Relaxed point defects in YZn3P3 (P63/mmc)

Each is one defect in a periodic cell, named by the atoms that it adds and removes. Nearby atoms may have rearranged, and its site needn't be the most stable one. Unless it was free, the lattice is the bulk crystal's, which may come from another functional.

One interstitial Y atom (P42Y15Zn42, charge +3), relaxed in r2SCAN:
99
Lattice="7.943 6.8789 0 9.9288 -3.4394 0 3.9715 0 -19.7971" pbc="T T T"
P 9.893 1.135 -18.163
P 17.751 1.063 -18.214
P 13.848 1.241 -18.212
P 15.957 4.539 -18.212
P 11.944 -2.337 -18.124
P 5.864 1.095 -18.124
P 11.876 4.63 -18.119
Zn 9.971 -1.158 -17.272
Zn 13.875 -0.867 -17.335
Zn 19.562 2.119 -17.329
Zn 7.878 2.213 -17.27
Zn 11.843 2.322 -17.278
Zn 15.851 2.281 -17.291
Zn 14.115 5.553 -17.332
Y 3.939 -0.02 -16.17
P 9.895 -1.157 -14.89
P 7.927 2.261 -14.889
P 11.882 2.26 -14.895
P 15.865 2.27 -14.903
P 9.866 5.698 -14.856
P 13.89 5.692 -14.852
P 13.871 -1.142 -14.848
Zn 9.907 1.131 -14.645
Zn 17.804 1.09 -14.586
Zn 13.876 1.188 -14.597
Zn 15.906 4.546 -14.593
Zn 11.815 -2.259 -14.281
Zn 6.005 1.173 -14.288
Zn 11.882 4.48 -14.281
Zn 9.839 -1.125 -12.463
Zn 11.871 2.195 -12.465
Zn 7.97 2.287 -12.459
Zn 15.845 2.27 -12.477
Zn 5.951 -1.187 -12.38
Zn 13.875 -1.138 -12.382
Zn 9.859 5.695 -12.383
P 11.877 -2.304 -11.65
P 11.88 4.558 -11.656
P 5.937 1.129 -11.642
P 9.9 1.125 -11.583
P 13.871 1.13 -11.609
P 7.899 4.572 -11.614
P 15.852 4.559 -11.607
Y 3.938 -0.021 -9.872
Y 7.929 -0.025 -9.87
Y 11.877 -0.007 -9.868
Y 15.857 -0.008 -9.873
Y 9.891 3.412 -9.871
Y 13.874 3.411 -9.873
Y 17.827 3.42 -9.873
P 5.918 -1.166 -8.256
P 13.866 -1.174 -8.252
P 9.892 5.711 -8.256
P 9.893 -1.174 -8.246
P 7.907 2.269 -8.248
P 11.878 2.28 -8.246
P 15.848 2.271 -8.242
Zn 11.862 -2.324 -7.343
Zn 5.905 1.122 -7.339
Zn 9.877 1.115 -7.34
Zn 13.85 1.12 -7.341
Zn 7.891 4.558 -7.342
Zn 11.86 4.565 -7.341
Zn 15.833 4.563 -7.339
P 8.249 -2.119 -5.003
P 12.218 -2.125 -5.005
P 6.259 1.318 -4.996
P 10.232 1.318 -5.002
P 14.209 1.317 -5.002
P 8.249 4.757 -5.006
P 12.222 4.755 -5
Zn 6.25 -0.986 -4.931
Zn 10.222 -0.985 -4.915
Zn 12.208 2.448 -4.917
Zn 4.261 2.451 -4.93
Zn 8.233 2.453 -4.938
Zn 16.183 2.455 -4.914
Zn 10.223 5.887 -4.915
Zn 7.89 4.556 -2.651
Zn 7.878 -2.314 -2.648
Zn 1.935 1.128 -2.648
Zn 5.892 1.12 -2.637
Zn 9.857 1.133 -2.646
Zn 13.845 1.108 -2.644
Zn 11.871 4.564 -2.642
P 9.877 -1.161 -1.766
P 11.874 2.267 -1.769
P 15.848 2.26 -1.767
P 9.898 5.721 -1.765
P 5.919 -1.169 -1.743
P 3.921 2.267 -1.738
P 7.891 2.28 -1.745
Y 17.835 3.421 -0.18
Y 3.962 -0.014 -0.073
Y 7.891 0.005 -0.076
Y 11.858 -0.017 -0.115
Y 5.9 3.399 -0.08
Y 9.908 3.445 -0.124
Y 13.879 3.399 -0.115

One interstitial Zn atom (P42Y14Zn43, charge +2), relaxed in r2SCAN:
99
Lattice="7.943 6.8789 0 9.9288 -3.4394 0 3.9715 0 -19.7971" pbc="T T T"
P 5.891 1.128 -18.272
P 9.873 1.13 -18.151
P 11.844 4.57 -18.156
P 11.85 -2.317 -18.146
P 13.845 1.141 -18.15
P 17.81 1.142 -18.15
P 15.841 4.568 -18.148
Zn 9.869 -1.156 -17.262
Zn 13.747 -1.111 -17.338
Zn 7.965 2.326 -17.347
Zn 11.853 2.276 -17.272
Zn 15.829 2.272 -17.259
Zn 19.804 2.277 -17.258
Zn 13.838 5.589 -17.343
Zn 5.871 1.077 -16.009
Zn 11.87 -2.39 -14.855
P 9.895 -1.214 -14.862
P 13.884 -1.249 -14.864
Zn 13.826 1.084 -14.893
Zn 17.766 1.098 -14.856
P 7.811 2.202 -14.873
P 11.838 2.225 -14.864
P 15.786 2.251 -14.858
Zn 11.864 4.534 -14.859
Zn 15.839 4.558 -14.892
P 9.847 5.628 -14.859
P 13.84 5.736 -14.862
Zn 9.85 1.091 -14.841
Zn 5.918 1.134 -13.725
Zn 9.873 -1.163 -12.46
Zn 11.872 2.28 -12.455
Zn 15.83 2.283 -12.459
Zn 9.871 5.722 -12.458
Zn 13.755 -1.106 -12.389
Zn 7.982 2.333 -12.385
Zn 13.847 5.615 -12.384
P 11.855 -2.308 -11.577
P 9.885 1.127 -11.58
P 13.852 1.143 -11.578
P 7.883 4.582 -11.579
P 11.855 4.576 -11.578
P 15.838 4.575 -11.573
P 5.904 1.141 -11.462
Y 11.873 -0.005 -9.869
Y 9.881 3.426 -9.872
Y 13.845 3.422 -9.868
Y 17.814 3.423 -9.88
Y 3.884 -0.031 -9.832
Y 7.93 -0.034 -9.833
Y 15.829 0.039 -9.831
P 5.902 -1.158 -8.218
P 9.882 -1.17 -8.205
P 13.848 -1.162 -8.209
P 7.89 2.283 -8.217
P 11.85 2.284 -8.217
P 15.826 2.29 -8.198
P 9.863 5.713 -8.21
Zn 11.852 -2.309 -7.315
Zn 5.892 1.135 -7.33
Zn 9.859 1.133 -7.324
Zn 13.819 1.136 -7.325
Zn 7.872 4.574 -7.32
Zn 11.844 4.571 -7.328
Zn 15.812 4.575 -7.32
P 8.248 -2.208 -4.968
P 12.219 -2.201 -4.966
Zn 6.246 -1.068 -4.975
Zn 10.216 -1.064 -4.956
P 6.261 1.232 -4.972
P 10.232 1.235 -4.97
P 14.2 1.235 -4.973
Zn 4.262 2.374 -4.961
Zn 8.231 2.372 -4.992
Zn 12.202 2.378 -4.967
Zn 16.174 2.368 -4.968
P 8.248 4.672 -4.967
P 12.215 4.678 -4.974
Zn 10.215 5.818 -4.96
Zn 7.867 -2.309 -2.619
Zn 1.912 1.132 -2.613
Zn 5.879 1.13 -2.622
Zn 9.836 1.133 -2.62
Zn 13.814 1.128 -2.621
Zn 7.868 4.56 -2.618
Zn 11.826 4.574 -2.623
P 5.895 -1.173 -1.736
P 9.868 -1.165 -1.723
P 3.906 2.277 -1.72
P 7.871 2.271 -1.721
P 11.846 2.286 -1.736
P 15.815 2.269 -1.734
P 9.86 5.723 -1.722
Y 3.956 -0.039 -0.102
Y 7.88 -0.018 -0.063
Y 11.853 0.032 -0.099
Y 5.899 3.424 -0.066
Y 9.863 3.422 -0.066
Y 13.849 3.424 -0.054
Y 17.764 3.4 -0.105

P in place of one Y atom (P43Y13Zn42, charge -2), relaxed in r2SCAN:
98
Lattice="7.943 6.8789 0 9.9288 -3.4394 0 3.9715 0 -19.7971" pbc="T T T"
Y 11.967 -0.027 -19.757
Y 17.998 3.453 -19.794
P 13.982 1.14 -18.12
P 9.963 1.156 -18.13
P 17.971 1.195 -18.116
P 11.988 4.542 -18.097
P 15.927 4.611 -18.135
P 11.908 -2.244 -18.042
P 5.902 1.208 -17.909
Zn 15.953 2.315 -17.25
Zn 20.014 2.339 -17.314
Zn 8.065 2.36 -17.3
Zn 9.96 -1.139 -17.239
Zn 13.822 -1.091 -17.173
Zn 11.979 2.315 -17.244
Zn 13.914 5.659 -17.245
Zn 11.659 -2.27 -15.167
Zn 5.674 1.171 -15.085
Zn 11.694 4.586 -15.112
Zn 9.694 1.164 -15.033
Zn 13.674 1.159 -14.967
Zn 17.666 1.172 -15.02
Zn 15.648 4.621 -14.966
P 7.673 2.302 -14.908
P 15.65 2.311 -14.852
P 9.704 5.752 -14.867
P 9.672 -1.126 -14.814
P 13.614 -1.131 -14.77
P 11.669 2.298 -14.822
P 13.644 5.752 -14.829
Zn 5.993 -1.17 -12.463
Zn 9.974 -1.16 -12.462
Zn 7.975 2.271 -12.516
Zn 11.951 2.278 -12.459
Zn 15.938 2.271 -12.469
Zn 9.984 5.727 -12.508
Zn 13.922 -1.169 -12.438
P 11.934 -2.311 -11.56
P 5.991 1.135 -11.588
P 9.951 1.136 -11.581
P 13.933 1.136 -11.566
P 7.978 4.566 -11.596
P 11.943 4.576 -11.574
P 15.916 4.568 -11.571
Y 3.999 -0.017 -9.903
Y 7.97 -0.015 -9.903
Y 11.944 -0.018 -9.901
Y 5.99 3.42 -9.904
Y 9.957 3.424 -9.907
Y 13.928 3.423 -9.899
Y 17.903 3.418 -9.899
P 5.996 -1.166 -8.224
P 9.956 -1.171 -8.213
P 13.942 -1.165 -8.233
P 7.981 2.274 -8.214
P 11.942 2.264 -8.229
P 15.923 2.276 -8.23
P 9.962 5.708 -8.227
Zn 11.975 -2.311 -7.354
Zn 6.012 1.13 -7.337
Zn 9.97 1.128 -7.324
Zn 13.961 1.142 -7.341
Zn 7.973 4.578 -7.313
Zn 11.97 4.554 -7.349
Zn 15.916 4.55 -7.3
P 11.778 -2.334 -4.983
P 5.826 1.122 -4.955
P 13.762 1.119 -4.989
P 11.792 4.557 -4.988
P 7.809 -2.337 -4.913
Zn 9.792 -1.196 -4.888
P 9.792 1.11 -4.905
P 7.797 4.566 -4.942
Zn 5.836 -1.18 -4.781
Zn 3.837 2.263 -4.838
Zn 7.814 2.278 -4.753
Zn 11.79 2.258 -4.774
Zn 9.801 5.677 -4.807
Zn 15.745 2.245 -4.566
Zn 2.17 1.093 -2.61
Zn 14.029 1.136 -2.563
Zn 12.073 4.509 -2.58
Zn 8.059 -2.323 -2.469
Zn 6.07 1.131 -2.546
Zn 10.052 1.179 -2.499
Zn 8.041 4.63 -2.486
P 10.119 5.607 -1.811
P 6.042 -1.147 -1.67
P 4.104 2.29 -1.728
P 8.031 2.274 -1.675
P 12.04 2.258 -1.68
P 15.946 2.275 -1.728
P 10.048 -1.207 -1.598
P 1.07 0.716 -0.097
Y 12.065 0.009 -0.016
Y 3.89 0.061 -0.045
Y 6.074 3.485 -0.008
Y 9.999 3.472 -0.011

P in place of one Zn atom (P43Y14Zn41, charge +3), relaxed in r2SCAN:
98
Lattice="7.943 6.8789 0 9.9288 -3.4394 0 3.9715 0 -19.7971" pbc="T T T"
Y 3.974 0.006 -19.774
Y 7.949 0.003 -19.761
Y 11.918 0.005 -19.772
Y 15.886 0.008 -19.759
Y 17.875 3.448 -19.773
Y 9.934 3.451 -19.758
Y 13.903 3.45 -19.779
P 11.922 -2.284 -18.116
P 5.959 1.151 -18.116
P 9.931 1.157 -18.108
P 13.902 1.157 -18.115
P 17.874 1.156 -18.106
P 11.915 4.596 -18.111
P 15.89 4.593 -18.11
Zn 9.934 -1.142 -17.235
Zn 13.91 -1.141 -17.232
Zn 7.944 2.296 -17.233
Zn 11.919 2.298 -17.233
Zn 15.887 2.297 -17.232
Zn 19.861 2.307 -17.231
Zn 13.901 5.737 -17.234
Zn 11.903 -2.32 -14.916
Zn 5.937 1.117 -14.913
Zn 9.913 1.114 -14.908
Zn 13.88 1.12 -14.914
Zn 17.853 1.111 -14.897
Zn 11.897 4.564 -14.9
Zn 15.871 4.553 -14.876
P 9.91 -1.189 -14.837
P 13.88 -1.182 -14.836
P 7.92 2.247 -14.828
P 15.862 2.249 -14.833
P 11.89 2.259 -14.831
P 9.903 5.695 -14.827
P 13.88 5.693 -14.836
Zn 5.955 -1.114 -12.469
Zn 9.943 -1.138 -12.471
Zn 13.902 -1.142 -12.463
Zn 7.933 2.304 -12.466
Zn 11.933 2.286 -12.467
Zn 15.881 2.291 -12.468
Zn 9.943 5.76 -12.465
P 9.935 1.154 -11.567
P 7.945 4.597 -11.57
P 11.921 4.602 -11.569
P 15.882 4.596 -11.587
P 11.942 -2.263 -11.507
P 13.9 1.122 -11.51
P 5.936 1.179 -11.513
Y 3.976 -0.073 -9.92
Y 7.937 -0.004 -9.949
Y 11.834 0.054 -9.92
Y 9.936 3.45 -9.943
Y 13.912 3.448 -9.947
Y 6.036 3.497 -9.924
Y 17.86 3.456 -9.946
P 5.959 -1.166 -8.212
P 9.898 -1.131 -8.208
P 7.97 2.305 -8.218
P 11.892 2.324 -8.22
P 15.897 2.311 -8.208
P 9.923 5.715 -8.211
P 13.898 -1.145 -7.768
Zn 11.732 -2.386 -7.414
Zn 6.14 1.056 -7.414
Zn 13.889 1.357 -7.407
Zn 9.938 1.165 -7.342
Zn 7.936 4.588 -7.342
Zn 11.907 4.599 -7.34
Zn 15.876 4.593 -7.348
P 3.984 2.276 -5.53
P 12.106 -2.249 -4.95
Zn 5.987 -1.156 -4.958
Zn 9.983 -1.143 -5.019
P 13.888 0.998 -4.958
P 5.834 1.236 -4.954
Zn 15.884 2.266 -4.952
Zn 10.097 5.673 -4.991
P 7.994 -2.294 -4.934
P 9.804 1.137 -4.939
Zn 11.831 2.168 -4.935
Zn 7.891 2.421 -4.949
P 12.037 4.47 -4.938
P 8.016 4.706 -4.937
Zn 7.947 -2.284 -2.499
Zn 9.923 1.148 -2.502
Zn 13.897 1.14 -2.487
Zn 2.014 1.171 -2.487
Zn 5.943 1.166 -2.486
Zn 7.948 4.597 -2.499
Zn 11.916 4.599 -2.504
P 9.945 -1.15 -1.696
P 5.958 -1.131 -1.701
P 3.979 2.303 -1.705
P 7.932 2.297 -1.699
P 11.917 2.289 -1.703
P 15.882 2.29 -1.699
P 9.937 5.753 -1.7

P in place of one Zn atom (P43Y14Zn41, charge +1), loosely relaxed in r2SCAN:
98
Lattice="7.943 6.8789 0 9.9288 -3.4394 0 3.9715 0 -19.7971" pbc="T T T"
Y 4.005 0.01 -19.768
Y 7.98 0.004 -19.756
Y 11.952 0.007 -19.761
Y 15.913 0.014 -19.757
Y 9.968 3.448 -19.755
Y 13.937 3.442 -19.769
Y 17.905 3.449 -19.772
P 11.952 -2.285 -18.088
P 5.996 1.159 -18.081
P 9.968 1.153 -18.083
P 13.936 1.156 -18.078
P 17.912 1.162 -18.086
P 11.962 4.595 -18.089
P 15.923 4.591 -18.087
Zn 9.972 -1.146 -17.224
Zn 13.942 -1.141 -17.208
Zn 7.993 2.307 -17.22
Zn 11.958 2.304 -17.216
Zn 15.928 2.299 -17.217
Zn 19.915 2.3 -17.22
Zn 13.953 5.74 -17.217
Zn 11.741 -2.348 -14.854
Zn 5.783 1.098 -14.872
Zn 9.753 1.09 -14.876
Zn 13.726 1.097 -14.864
Zn 17.701 1.092 -14.883
Zn 15.715 4.53 -14.861
P 9.744 -1.21 -14.829
P 13.713 -1.206 -14.819
P 7.758 2.231 -14.826
P 11.727 2.231 -14.824
P 15.703 2.229 -14.821
Zn 11.745 4.535 -14.85
P 9.745 5.669 -14.83
P 13.719 5.672 -14.824
Zn 5.997 -1.139 -12.458
Zn 9.956 -1.133 -12.462
Zn 13.936 -1.138 -12.452
Zn 7.983 2.302 -12.46
Zn 11.941 2.306 -12.459
Zn 15.925 2.302 -12.458
Zn 9.949 5.739 -12.461
P 11.926 -2.289 -11.571
P 5.991 1.15 -11.561
P 13.924 1.17 -11.565
P 11.931 4.6 -11.563
P 15.915 4.599 -11.554
P 9.95 1.162 -11.548
P 7.968 4.592 -11.544
Y 3.991 0.028 -9.922
Y 7.965 0.009 -9.909
Y 11.956 0.004 -9.921
Y 15.884 0.003 -9.92
Y 17.892 3.444 -9.91
Y 9.954 3.455 -9.906
Y 13.914 3.459 -9.925
P 13.912 -1.139 -8.312
P 5.983 -1.141 -8.189
P 9.947 -1.143 -8.164
P 7.959 2.305 -8.163
P 11.927 2.318 -8.195
P 15.896 2.307 -8.198
P 9.941 5.743 -8.172
Zn 11.909 -2.296 -7.412
Zn 5.988 1.127 -7.408
Zn 13.908 1.205 -7.405
Zn 9.962 1.178 -7.338
Zn 7.94 4.62 -7.341
Zn 11.947 4.603 -7.337
Zn 15.89 4.582 -7.341
P 4.023 2.272 -5.408
Zn 10.021 -1.137 -5.288
Zn 7.906 2.402 -5.293
Zn 10.082 5.731 -5.198
Zn 6.004 -1.122 -5.12
Zn 11.874 2.194 -5.08
Zn 15.899 2.273 -5.121
P 8.017 -2.276 -4.921
P 12.128 -2.215 -4.853
P 13.914 0.996 -4.891
P 9.837 1.146 -4.919
P 12.033 4.51 -4.922
P 8.03 4.692 -4.917
P 5.867 1.25 -4.834
Zn 7.987 -2.278 -2.513
Zn 9.943 1.148 -2.522
Zn 2.009 1.16 -2.462
Zn 13.933 1.155 -2.474
Zn 7.976 4.588 -2.516
Zn 11.938 4.607 -2.512
Zn 6.003 1.162 -2.437
P 5.993 -1.142 -1.652
P 9.959 -1.135 -1.651
P 11.94 2.299 -1.663
P 15.92 2.296 -1.657
P 9.964 5.735 -1.653
P 4.004 2.299 -1.636
P 7.982 2.305 -1.643

P in place of one Zn atom (P43Y14Zn41, charge +2, atomic moments summing to 0.6 μB), loosely relaxed in r2SCAN:
98
Lattice="7.943 6.8789 0 9.9288 -3.4394 0 3.9715 0 -19.7971" pbc="T T T"
Y 13.934 -3.402 -19.757
Y 11.953 0.035 -19.753
Y 13.936 3.476 -19.763
Y 17.907 3.479 -19.76
Y 7.978 0.032 -19.744
Y 15.917 0.037 -19.742
Y 9.966 3.479 -19.744
P 11.956 -2.254 -18.072
P 5.991 1.181 -18.068
P 9.967 1.189 -18.063
P 13.942 1.191 -18.067
P 17.912 1.189 -18.065
P 11.95 4.629 -18.07
P 15.926 4.624 -18.067
Zn 9.976 -1.103 -17.189
Zn 13.949 -1.103 -17.189
Zn 7.986 2.336 -17.188
Zn 11.96 2.336 -17.191
Zn 15.935 2.339 -17.186
Zn 19.901 2.344 -17.187
Zn 13.944 5.775 -17.189
Zn 11.737 -2.487 -14.93
Zn 5.78 0.943 -14.942
Zn 9.753 0.95 -14.939
Zn 13.718 0.944 -14.939
Zn 17.692 0.947 -14.924
Zn 11.734 4.391 -14.945
Zn 15.706 4.386 -14.92
P 9.74 -1.363 -14.807
P 13.717 -1.367 -14.806
P 7.756 2.073 -14.804
P 11.729 2.079 -14.806
P 15.695 2.073 -14.804
P 9.739 5.519 -14.802
P 13.711 5.513 -14.807
Zn 5.983 -1.096 -12.462
Zn 9.973 -1.096 -12.463
Zn 13.94 -1.106 -12.458
Zn 7.982 2.334 -12.46
Zn 11.944 2.333 -12.463
Zn 15.917 2.328 -12.459
Zn 9.972 5.791 -12.458
P 15.911 4.625 -11.562
P 11.946 -2.246 -11.53
P 5.984 1.189 -11.534
P 9.961 1.174 -11.538
P 13.92 1.175 -11.538
P 7.966 4.62 -11.55
P 11.939 4.629 -11.549
Y 3.999 0.033 -9.901
Y 7.968 0.028 -9.939
Y 11.937 0.038 -9.899
Y 15.91 0.038 -9.909
Y 9.957 3.474 -9.94
Y 13.922 3.479 -9.945
Y 17.884 3.468 -9.941
P 5.988 -1.125 -8.19
P 9.932 -1.114 -8.175
P 7.986 2.334 -8.18
P 11.922 2.349 -8.202
P 15.901 2.335 -8.2
P 9.94 5.747 -8.186
P 13.92 -1.121 -8.03
Zn 11.837 -2.321 -7.419
Zn 6.089 1.125 -7.409
Zn 13.908 1.304 -7.399
Zn 9.97 1.2 -7.337
Zn 7.942 4.641 -7.34
Zn 11.941 4.629 -7.337
Zn 15.895 4.608 -7.34
P 4.005 2.289 -5.434
Zn 9.998 -1.125 -5.329
Zn 7.918 2.423 -5.279
Zn 6.005 -1.135 -5.182
Zn 10.089 5.713 -5.205
Zn 11.848 2.203 -5.126
Zn 15.904 2.286 -5.143
P 8.016 -2.271 -4.913
P 12.11 -2.219 -4.898
P 13.904 1.021 -4.921
P 9.826 1.146 -4.912
P 5.862 1.256 -4.898
P 12.038 4.511 -4.914
P 8.029 4.705 -4.912
Zn 7.987 -2.242 -2.503
Zn 2.029 1.195 -2.459
Zn 5.984 1.199 -2.456
Zn 9.954 1.181 -2.506
Zn 13.938 1.177 -2.473
Zn 7.974 4.621 -2.503
Zn 11.949 4.632 -2.5
P 5.991 -1.103 -1.661
P 9.974 -1.113 -1.653
P 7.97 2.328 -1.655
P 11.951 2.319 -1.669
P 15.92 2.33 -1.661
P 9.963 5.775 -1.66
P 4.006 2.333 -1.647

Y in place of one P atom (P41Y15Zn42, charge +2), loosely relaxed in r2SCAN:
98
Lattice="7.943 6.8789 0 9.9288 -3.4394 0 3.9715 0 -19.7971" pbc="T T T"
Y 15.755 0.069 -19.793
P 11.797 -2.237 -18.164
P 9.8 1.177 -18.085
P 13.764 1.209 -18.145
P 17.761 1.226 -18.112
P 11.786 4.631 -18.093
P 15.78 4.62 -18.101
P 5.794 1.234 -17.925
Zn 9.846 -1.148 -17.308
Zn 7.861 2.404 -17.286
Zn 13.773 5.739 -17.296
Zn 11.775 2.317 -17.245
Zn 15.736 2.324 -17.224
Zn 19.723 2.366 -17.243
Zn 13.662 -1.014 -17.137
Zn 8.251 -0.016 -15.328
Zn 12.43 -1.831 -14.976
P 15.897 1.752 -14.871
P 12.108 2.162 -14.873
P 8.162 2.327 -14.865
Zn 11.998 4.494 -14.875
P 14.199 5.611 -14.887
P 10.25 6.034 -14.873
P 10.075 -1.403 -14.823
Zn 13.75 0.477 -14.774
Y 5.55 1.47 -14.839
Zn 18.176 1.341 -14.63
Zn 16.019 4.094 -14.562
Zn 10.161 1.18 -14.155
Zn 13.654 -0.999 -12.592
Zn 5.868 -1.077 -12.476
Zn 15.745 2.286 -12.464
Zn 9.854 5.865 -12.476
Zn 9.852 -1.145 -12.394
Zn 7.811 2.384 -12.448
Zn 11.929 2.437 -12.441
P 5.798 1.256 -11.784
P 9.843 1.213 -11.662
P 15.784 4.624 -11.652
P 7.874 4.674 -11.659
P 11.82 -2.206 -11.55
P 11.83 4.687 -11.633
P 13.792 1.223 -11.546
Y 3.867 0.084 -9.895
Y 7.841 0.051 -9.92
Y 11.842 0.064 -9.858
Y 15.771 0.078 -9.905
Y 9.851 3.523 -9.897
Y 13.798 3.504 -9.867
Y 17.779 3.502 -9.879
P 5.865 -1.061 -8.259
P 9.806 -1.068 -8.252
P 7.846 2.352 -8.288
P 13.812 -1.087 -8.228
P 11.804 2.374 -8.229
P 15.782 2.354 -8.234
P 9.83 5.794 -8.24
Zn 11.787 -2.214 -7.338
Zn 5.863 1.226 -7.335
Zn 9.807 1.229 -7.337
Zn 13.786 1.222 -7.326
Zn 7.821 4.651 -7.343
Zn 11.81 4.673 -7.331
Zn 15.77 4.669 -7.335
P 8.087 -2.406 -4.967
P 12.056 -2.403 -4.974
P 6.105 1.034 -4.969
P 10.075 1.036 -4.971
P 14.049 1.031 -4.959
P 8.092 4.473 -4.979
P 12.059 4.475 -4.963
Zn 6.084 -1.259 -4.886
Zn 10.053 -1.255 -4.89
Zn 4.101 2.177 -4.93
Zn 8.074 2.182 -4.88
Zn 12.046 2.18 -4.898
Zn 16.018 2.179 -4.886
Zn 10.058 5.624 -4.926
Zn 7.815 -2.226 -2.581
Zn 11.785 -2.226 -2.587
Zn 5.809 1.216 -2.583
Zn 9.801 1.212 -2.586
Zn 13.771 1.205 -2.572
Zn 7.822 4.653 -2.59
Zn 11.777 4.658 -2.576
P 5.824 -1.087 -1.701
P 9.819 -1.096 -1.69
P 3.834 2.343 -1.666
P 7.812 2.349 -1.707
P 11.795 2.343 -1.7
P 15.781 2.348 -1.697
P 9.801 5.802 -1.674
Y 9.796 -3.38 -0.007
Y 3.862 0.044 -0.015
Y 7.831 0.048 -0.034
Y 5.837 3.491 -0.02
Y 9.805 3.482 -0.028
Y 13.785 3.483 -0.041

Y in place of one P atom (P41Y15Zn42, charge +4), relaxed in r2SCAN:
98
Lattice="7.943 6.8789 0 9.9288 -3.4394 0 3.9715 0 -19.7971" pbc="T T T"
P 11.735 -2.387 -18.2
P 9.899 1.088 -18.175
P 15.772 4.655 -18.158
P 13.84 1.084 -18.052
P 11.81 4.553 -18.137
P 17.695 1.08 -18.045
P 5.826 1.172 -18.034
Zn 13.634 -1.268 -17.8
Zn 8.058 2.138 -17.297
Zn 15.793 2.53 -17.299
Zn 9.852 -1.169 -17.248
Zn 19.738 2.22 -17.228
Zn 11.846 2.271 -17.237
Zn 13.753 5.715 -17.239
Y 15.684 -0.075 -16.063
P 10.026 -1.171 -14.882
P 11.84 2.255 -14.856
P 13.908 5.747 -14.856
P 9.989 5.822 -14.866
P 7.887 2.306 -14.82
P 15.836 2.287 -14.819
Zn 11.917 4.566 -14.605
Zn 15.927 4.638 -14.589
Zn 9.88 1.098 -14.545
Zn 11.976 -2.255 -14.265
Zn 17.946 1.239 -14.305
Zn 5.991 1.032 -14.076
Zn 13.762 1.24 -14.078
Zn 13.919 -1.11 -12.804
Zn 9.862 -1.152 -12.446
Zn 11.784 2.339 -12.405
Zn 13.835 5.627 -12.425
Zn 9.923 5.732 -12.424
Zn 7.927 2.28 -12.316
Zn 15.85 2.334 -12.326
P 11.924 -2.248 -11.678
P 9.873 1.132 -11.581
P 13.845 1.141 -11.624
P 5.893 1.153 -11.623
P 7.907 4.595 -11.625
P 11.862 4.585 -11.561
P 15.845 4.597 -11.586
Y 3.915 0.006 -9.868
Y 11.864 -0.01 -9.868
Y 15.82 -0.008 -9.86
Y 17.829 3.449 -9.86
Y 7.906 -0.017 -9.839
Y 9.899 3.437 -9.835
Y 13.837 3.461 -9.835
P 9.873 -1.155 -8.227
P 5.901 -1.139 -8.229
P 13.843 -1.149 -8.231
P 7.879 2.293 -8.237
P 11.856 2.287 -8.225
P 15.829 2.284 -8.242
P 9.87 5.734 -8.23
Zn 11.839 -2.293 -7.319
Zn 9.846 1.144 -7.326
Zn 13.821 1.143 -7.328
Zn 5.88 1.153 -7.322
Zn 7.862 4.588 -7.32
Zn 11.842 4.592 -7.328
Zn 15.805 4.576 -7.326
P 8.249 -2.312 -4.978
P 12.221 -2.316 -4.976
Zn 6.241 -1.171 -4.957
P 6.264 1.126 -4.974
P 10.23 1.126 -4.979
P 14.206 1.125 -4.981
Zn 4.258 2.268 -4.96
Zn 8.229 2.275 -4.962
Zn 12.199 2.266 -4.976
Zn 16.171 2.273 -4.967
P 8.245 4.569 -4.971
P 12.218 4.563 -4.98
Zn 10.214 5.707 -4.966
Zn 10.216 -1.169 -4.947
Zn 7.809 -2.341 -2.631
Zn 1.867 1.118 -2.629
Zn 5.826 1.125 -2.634
Zn 9.788 1.116 -2.632
Zn 13.769 1.118 -2.639
Zn 7.817 4.55 -2.627
Zn 11.764 4.559 -2.639
P 5.822 -1.188 -1.751
P 9.815 -1.193 -1.737
P 15.759 2.243 -1.721
P 3.872 2.265 -1.726
P 7.831 2.266 -1.716
P 11.788 2.264 -1.738
P 9.819 5.714 -1.718
Y 7.792 -0.042 -0.154
Y 11.832 -0.02 -0.179
Y 3.879 -0.022 -0.093
Y 17.729 3.336 -0.119
Y 9.817 3.442 -0.062
Y 13.758 3.399 -0.09
Y 5.869 3.404 -0.038
